Relaxed crystal structures

Pb2GeO4 (P42/mbc), relaxed in r2SCAN+rVV10:
{"group": "P4_2/mbc", "cell": {"a": 8.546, "c": 5.889}, "sites": [["Pb", "8h", 0.137, 0.1564, 0], ["Ge", "4d", 0, 0.5, 0.25], ["O", "8g", 0.3442, 0.8442, 0.25], ["O", "8h", 0.0942, 0.6159, 0]]}

Pb3SnO5 (P21), relaxed in r2SCAN+rVV10:
{"group": "P2_1", "cell": {"a": 5.482, "b": 10.476, "c": 5.702, "beta": 92.87}, "sites": [["Pb", "2a", 0.011, 0, 0.0007], ["Pb", "2a", 0.0138, 0.7342, 0.5177], ["Pb", "2a", 0.477, 0.25, 0.0405], ["Sn", "2a", 0.4829, 0.0059, 0.535], ["O", "2a", 0.1442, 0.6856, 0.8981], ["O", "2a", 0.1679, 0.5418, 0.4084], ["O", "2a", 0.3253, 0.0808, 0.8049], ["O", "2a", 0.3115, 0.0943, 0.2729], ["O", "2a", 0.424, 0.8221, 0.529]]}
